Relaxed surfaces of RbKPdP2 (Cmcm)

Miller indices refer to the conventional cell with roughly a = 6.3 Å, b = 14.9 Å, c = 5.9 Å. A slab's termination, or an adsorbate's site, needn't be the most stable one. Unless it was free, the lattice is the bulk crystal's, which may come from another functional.

A (010) slab (4 K, 8 P, 4 Pd and 4 Rb atoms), relaxed in r2SCAN+rVV10:
20
Lattice="5.8709 0 0 0 6.2542 0 0 0 29.6627" pbc="T T F"
Rb 4.403 0 8.068
P 1.468 1.086 9.508
P 1.468 5.168 9.508
K 4.403 3.127 10.119
Pd 0 0 11.098
Pd 2.935 0 11.098
K 1.468 3.127 12.153
P 4.403 1.085 12.677
P 4.403 5.169 12.677
Rb 1.468 0 14.252
Rb 4.403 3.127 15.411
P 1.468 2.042 16.986
P 1.468 4.212 16.986
K 4.403 0 17.51
Pd 0 3.127 18.564
Pd 2.936 3.127 18.564
K 1.468 0 19.543
P 4.403 2.041 20.154
P 4.403 4.213 20.154
Rb 1.468 3.127 21.594

A (110) slab (6 K, 12 P, 6 Pd and 6 Rb atoms), relaxed in r2SCAN+rVV10:
30
Lattice="5.8709 0 0 0 8.089 0 0 0 32.3908" pbc="T T F"
K 1.468 0.685 8.138
P 1.468 3.687 8.91
Rb 4.403 5.22 9.017
P 4.403 0.672 9.81
Pd 2.937 2.502 10.453
Pd 5.87 2.502 10.453
P 1.468 4.318 10.967
Rb 1.468 7.605 11.621
P 4.403 1.284 11.908
K 4.403 4.606 12.887
K 1.468 2.638 13.758
P 1.468 5.905 14.611
Rb 4.403 7.742 14.95
P 4.403 2.974 15.762
Pd 0 4.836 16.195
Pd 2.935 4.836 16.195
P 1.468 6.697 16.629
Rb 1.468 1.929 17.44
P 4.403 3.766 17.78
K 4.403 7.033 18.633
K 1.468 5.065 19.504
P 1.468 0.298 20.483
Rb 4.403 2.067 20.769
P 4.403 5.353 21.424
Pd 0.001 7.169 21.938
Pd 2.934 7.169 21.938
P 1.468 0.911 22.581
Rb 1.468 4.451 23.373
P 4.403 5.984 23.481
K 4.403 0.897 24.253

A (150) slab (8 K, 16 P, 8 Pd and 8 Rb atoms), relaxed in r2SCAN+rVV10 with the first 20 atoms held:
40
Lattice="5.8709 0 0 0 17.3241 0 0 0 29.6679" pbc="T T F"
P 1.468 0.875 12.534
P 4.403 11.2 12.681
K 1.468 13.269 13.09
Rb 4.403 6.221 13.336
Pd 0 16.544 13.487
Pd 2.935 16.544 13.487
Rb 1.468 9.542 13.638
K 4.403 2.495 13.885
P 1.468 4.564 14.294
P 4.403 14.888 14.44
P 1.468 6.52 15.227
P 4.403 16.845 15.374
K 1.468 1.589 15.783
Rb 4.403 11.866 16.03
Pd 0 4.864 16.181
Pd 2.935 4.864 16.181
Rb 1.468 15.187 16.331
K 4.403 8.14 16.578
P 1.468 10.208 16.987
P 4.403 3.209 17.134
Rb 4.403 10.997 7.848
P 1.468 10.345 9.05
P 1.468 12.425 9.631
Rb 4.403 0.488 10.68
Pd 0.019 10.916 10.849
Pd 2.916 10.916 10.849
K 4.403 14.036 11.013
P 1.468 16.249 11.586
P 4.403 9.248 11.75
P 1.468 12.18 17.926
P 4.403 5.156 18.105
K 1.468 7.153 18.356
Rb 1.468 3.407 18.932
Pd 0.004 10.519 18.889
Pd 2.931 10.519 18.889
K 4.403 13.705 18.92
P 4.403 8.892 19.865
P 4.403 10.859 20.797
K 1.468 12.599 21.207
Rb 1.468 8.94 21.571
